Computed properties of CoIn2TiN4 (P-6m2)

This crystal was built from MgIn2TiN4 (P-6m2; itself a randomly generated crystal) by replacing Mg by Co.

Method
VASP relaxed the cell in PBEsol, with PBE PAW potentials (N, Ti_sv, Co, In_d), a 520 eV cutoff, Gaussian smearing of 0.1 eV. A copy was also relaxed with the machine-learned potential PET-OMat-S.

Computing times, on virtual CPUs of a shared server
Method | k-points | One run
PBEsol (VASP) | 13×13×4 | 3.8 min on 4 CPUs
PET-OMat-S | n/a | under 1 s on 1 CPU
One run is the wall time to compute the 8-atom cell from scratch, at fixed geometry with those k-points, plus any analysis of its bands, orbitals and charges, which differs between methods.

The density of states is a broadened average over interpolated bands, and can be 20% or more from the value at the Fermi level itself. The spins were started parallel, and another order may lie lower.

Structure
{"space_group": "P-6m2 (No. 187)", "abc_angstrom": [3.378, 3.378, 10.444], "angles": [90, 90, 120], "sites": [["N", "2i", 0.6667, 0.3333, 0.2013], ["N", "1a", 0, 0, 0], ["N", "1d", 0.3333, 0.6667, 0.5], ["Co", "1f", 0.6667, 0.3333, 0.5], ["Ti", "1e", 0.6667, 0.3333, 0], ["In", "2h", 0.3333, 0.6667, 0.2746]]}

Properties
Property | PBEsol | PET-OMat-S
Formation energy (eV/atom) | −0.165 | −0.105
Spin moment per atom (μB) | 0.27 | n/a
Volume per atom (Å³) | 12.90 | 13.44
Bulk modulus (GPa) | n/a | 134
Density of states at E_F (states/eV per atom) | 0.32 | n/a

It has no band gap in PBEsol, and the states at the Fermi level are mainly Co d and N p.

Stability
At 0 K, PET-OMat-S finds no imaginary vibration in a supercell of 32 atoms.